Relaxed structures from a DFT study of the reaction O-H* + Si2H6 → O-SiH2(SiH3)* + H2 (first ligand exchange) on amorphous SiO2 with 4.1 OH per nm²

They can include metastable forms, forms that only their symmetry keeps from distorting, and reference structures, such as a clean host or a free molecule. Many lattices were held, and may come from another functional. Learned potentials proposed many of the starting structures, and made any amorphous part.

A slab (16 H, 60 O and 31 Si atoms), relaxed in r2SCAN+rVV10 with the first 34 atoms held:
107
Lattice="12.0481 0 0 -0.1842 12.0409 0 0 0 27.5" pbc="T T F"
H 6.495 8.504 6
H 1.397 2.37 6.221
H 5.891 4.253 6.189
H 11.44 11.547 6.235
O 0.269 11.591 6.618
O 0.771 2.226 6.933
O 8.161 3.645 7.092
H 10.633 4.226 7.212
Si 6.606 3.958 7.436
Si 6.571 8.685 7.449
Si 0.771 0.764 7.654
O 7.192 10.182 7.743
H 2.94 4.14 7.884
Si 9.444 3.98 8.027
O 5.941 2.668 8.148
O 7.549 7.546 8.092
O 5.076 8.57 8.086
O 2.237 0.405 8.21
O 6.488 5.182 8.481
O 9.145 0.083 8.704
O 11.695 0.874 8.784
O 9.067 5.368 8.81
O 3.884 10.753 8.875
O 9.703 2.679 8.951
Si 7.654 6.183 8.968
Si 7.948 10.878 9
Si 3.326 0.06 9.347
Si 10.2 1.178 9.301
Si 4.285 9.267 9.312
O 8.806 9.659 9.647
O 2.968 8.441 9.835
O 6.863 11.426 10.101
O 5.329 9.28 10.562
O 2.308 11.819 10.685
Si 3.019 4.294 9.33
O 3.011 5.891 9.459
O 4.471 1.165 9.661
Si 5.369 2.515 9.671
O 4.389 3.749 9.991
O 1.812 3.591 10.159
O 7.321 6.417 10.537
Si 2.854 7.02 10.573
O 6.534 2.619 10.811
O 10.355 1.092 10.903
Si 9.201 9.469 11.212
O 1.411 6.787 11.283
O 10.692 9.989 11.484
O 11.733 3.277 11.556
O 4.137 7.027 11.578
Si 1.302 3.311 11.674
O 9.007 7.956 11.712
Si 7.112 11.488 11.705
O 9.049 3.177 11.778
Si 10.458 2.358 11.919
Si 4.964 8.401 11.911
O 7.972 0.858 12.042
Si 7.615 2.431 12.013
Si 7.658 7.082 11.965
Si 2.015 0.281 12.143
O 8.184 10.357 12.103
O 1.952 1.915 12.225
O 0.339 11.782 12.383
O 6.412 8.001 12.488
O 1.696 4.573 12.653
O 5.867 11.322 12.724
Si 1.184 6.124 12.751
O 3.968 9.255 12.849
Si 11.429 10.566 12.8
O 7.941 6.05 13.17
O 2.778 11.627 13.265
O 10.738 1.819 13.409
O 11.72 6.144 13.357
O 0.234 9.309 13.353
O 7.14 2.761 13.524
O 1.973 7.175 13.722
O 10.348 11.207 13.85
Si 3.38 10.28 13.956
Si 1.18 8.46 14.367
Si 5.965 11.278 14.377
Si 10.312 0.673 14.468
H 8.027 10.401 14.471
Si 8.236 6.471 14.728
O 9.703 7.199 14.745
O 8.771 0.959 14.831
Si 11.195 6.624 14.84
O 6.245 0.729 14.949
Si 7.397 1.859 14.881
O 2.286 9.51 14.883
O 7.149 10.263 14.851
O 4.585 10.677 14.938
H 7.041 8.36 15.138
H 2.256 2.931 15.179
O 7.108 7.416 15.358
O 0.156 7.77 15.426
O 8.346 5.123 15.633
O 11.252 0.762 15.762
O 11.095 5.351 15.856
H 2.878 0.736 15.988
H 11.85 4.788 16.046
H 9.25 4.953 15.951
H 7.535 3.714 16.068
O 7.309 2.769 16.186
Si 2.203 2.006 16.343
Si 12.021 1.609 16.937
H 11.316 2.906 17.151
H 2.896 2.639 17.493
H 11.929 0.838 18.198

A slab (16 H, 60 O and 31 Si atoms), relaxed in r2SCAN+rVV10 with the first 34 atoms held:
107
Lattice="12.0481 0 0 -0.1842 12.0409 0 0 0 27.5" pbc="T T F"
H 6.495 8.504 6
H 1.397 2.37 6.221
H 5.891 4.253 6.189
H 11.44 11.547 6.236
O 0.269 11.59 6.618
O 0.771 2.226 6.933
O 8.161 3.645 7.092
H 10.634 4.226 7.212
Si 6.606 3.958 7.436
Si 6.571 8.685 7.449
Si 0.771 0.764 7.654
O 7.192 10.182 7.744
H 2.94 4.14 7.884
Si 9.444 3.98 8.027
O 5.941 2.668 8.148
O 7.549 7.546 8.092
O 5.076 8.57 8.086
O 2.237 0.405 8.21
O 6.488 5.182 8.481
O 9.145 0.083 8.704
O 11.695 0.874 8.784
O 9.067 5.368 8.81
O 3.884 10.753 8.875
O 9.703 2.679 8.951
Si 7.654 6.183 8.968
Si 7.948 10.878 9
Si 3.326 0.06 9.346
Si 10.2 1.178 9.301
Si 4.285 9.267 9.312
O 8.806 9.659 9.647
O 2.968 8.441 9.835
O 6.863 11.426 10.101
O 5.329 9.28 10.562
O 2.308 11.819 10.685
Si 3.014 4.297 9.328
O 3.011 5.893 9.457
O 4.471 1.164 9.662
Si 5.365 2.517 9.669
O 4.381 3.748 9.99
O 1.802 3.596 10.15
O 7.323 6.42 10.537
Si 2.852 7.02 10.572
O 6.529 2.628 10.807
O 10.352 1.094 10.903
Si 9.196 9.477 11.217
O 1.407 6.786 11.277
O 10.682 10.003 11.508
O 11.727 3.28 11.552
O 4.135 7.026 11.578
Si 1.296 3.312 11.665
O 9.004 7.963 11.714
Si 7.107 11.494 11.705
O 9.043 3.185 11.773
Si 10.45 2.364 11.914
Si 4.963 8.4 11.91
O 7.965 0.867 12.033
Si 7.608 2.44 12.008
Si 7.659 7.084 11.966
Si 2.012 0.281 12.141
O 8.18 10.366 12.106
O 1.95 1.916 12.21
O 0.336 11.788 12.386
O 6.409 7.998 12.491
O 1.694 4.57 12.646
Si 1.181 6.12 12.745
O 5.863 11.329 12.726
O 3.968 9.26 12.843
Si 11.427 10.576 12.822
O 7.945 6.051 13.169
O 2.764 11.627 13.274
O 10.723 1.829 13.406
O 11.718 6.14 13.351
O 0.233 9.316 13.369
O 7.125 2.772 13.515
O 1.971 7.169 13.715
O 10.377 11.228 13.899
Si 3.376 10.276 13.954
Si 1.18 8.451 14.369
Si 5.952 11.292 14.38
Si 10.288 0.705 14.481
H 8.026 10.452 14.541
Si 8.243 6.465 14.728
O 8.732 0.949 14.8
H 2.465 2.5 14.839
Si 11.201 6.606 14.843
O 9.71 7.187 14.75
O 6.212 0.747 14.944
Si 7.373 1.869 14.872
O 2.296 9.49 14.882
O 7.134 10.28 14.867
O 4.575 10.682 14.938
H 7.039 8.349 15.132
O 7.116 7.409 15.363
O 0.162 7.754 15.428
O 8.353 5.114 15.63
O 11.146 0.914 15.819
O 11.11 5.324 15.846
H 9.259 4.937 15.937
H 7.542 3.717 16.063
H 11.89 4.794 16.051
Si 1.996 2.443 16.243
O 7.298 2.776 16.179
H 0.932 11.433 16.168
H 1.297 3.733 16.535
Si 0.51 0.67 16.622
H 3.153 2.353 17.165
H 0.2 0.571 18.067

A slab (16 H, 60 O and 31 Si atoms), relaxed in r2SCAN+rVV10 with the first 34 atoms held:
107
Lattice="12.0481 0 0 -0.1842 12.0409 0 0 0 27.5" pbc="T T F"
H 6.495 8.504 6
H 1.397 2.37 6.221
H 5.891 4.253 6.189
H 11.44 11.547 6.236
O 0.269 11.59 6.618
O 0.771 2.226 6.933
O 8.161 3.645 7.092
H 10.634 4.226 7.212
Si 6.606 3.958 7.436
Si 6.571 8.685 7.449
Si 0.771 0.764 7.654
O 7.192 10.182 7.744
H 2.94 4.14 7.884
Si 9.444 3.98 8.027
O 5.941 2.668 8.148
O 7.549 7.546 8.092
O 5.076 8.57 8.086
O 2.237 0.405 8.21
O 6.488 5.182 8.481
O 9.145 0.083 8.704
O 11.695 0.874 8.784
O 9.067 5.368 8.81
O 3.884 10.753 8.875
O 9.703 2.679 8.951
Si 7.654 6.183 8.968
Si 7.948 10.878 9
Si 3.326 0.06 9.346
Si 10.2 1.178 9.301
Si 4.285 9.267 9.312
O 8.806 9.659 9.647
O 2.968 8.441 9.835
O 6.863 11.426 10.101
O 5.329 9.28 10.562
O 2.308 11.819 10.685
Si 3.022 4.284 9.322
O 3.025 5.881 9.447
O 4.472 1.162 9.66
Si 5.365 2.513 9.665
O 4.389 3.747 9.995
O 1.814 3.55 10.119
O 7.332 6.412 10.541
Si 2.856 7.013 10.553
O 6.535 2.625 10.793
O 10.351 1.093 10.902
O 1.395 6.779 11.222
Si 9.176 9.491 11.223
O 11.748 3.264 11.532
O 10.649 10.039 11.516
Si 1.316 3.282 11.64
O 4.128 7.025 11.573
O 9.053 3.199 11.723
O 9.02 7.967 11.691
Si 7.088 11.506 11.714
Si 10.455 2.374 11.897
Si 4.975 8.386 11.913
O 7.97 0.874 12.036
Si 7.628 2.45 11.976
Si 7.696 7.074 11.965
Si 1.992 0.262 12.139
O 8.125 10.346 12.108
O 1.963 1.899 12.221
O 0.305 11.798 12.365
O 6.41 7.939 12.506
O 1.741 4.558 12.579
Si 1.167 6.087 12.671
O 5.831 11.403 12.737
Si 11.397 10.596 12.832
O 4.016 9.234 12.894
O 8.059 6.044 13.154
O 11.704 6.041 13.26
O 2.714 11.563 13.261
O 10.68 1.871 13.405
H 4.453 4.836 13.396
O 0.179 9.326 13.387
O 7.161 2.824 13.483
O 1.916 7.145 13.67
O 10.36 11.261 13.906
Si 3.337 10.238 13.972
Si 1.093 8.399 14.354
Si 5.88 11.404 14.395
Si 10.298 0.731 14.483
Si 8.397 6.498 14.694
O 8.725 0.953 14.815
Si 7.41 1.933 14.843
H 7.641 8.706 14.799
Si 4.323 4.6 14.852
Si 11.445 6.183 14.888
O 8.391 8.092 14.869
O 2.253 9.413 14.872
O 7.074 10.436 14.928
O 4.51 10.761 14.943
H 7.967 10.8 14.887
O 6.189 0.871 14.952
O 9.873 6.022 15.132
H 4.53 3.167 15.165
H 2.945 4.968 15.285
O 0.056 7.627 15.353
O 0.079 4.962 15.708
O 7.345 5.711 15.661
H 5.447 7.43 15.704
O 11.229 0.852 15.795
H 1.031 4.984 15.849
H 7.563 3.873 15.954
Si 5.753 6.013 16.045
O 7.473 2.917 16.107
H 11.264 1.699 16.248
H 5.604 5.828 17.507
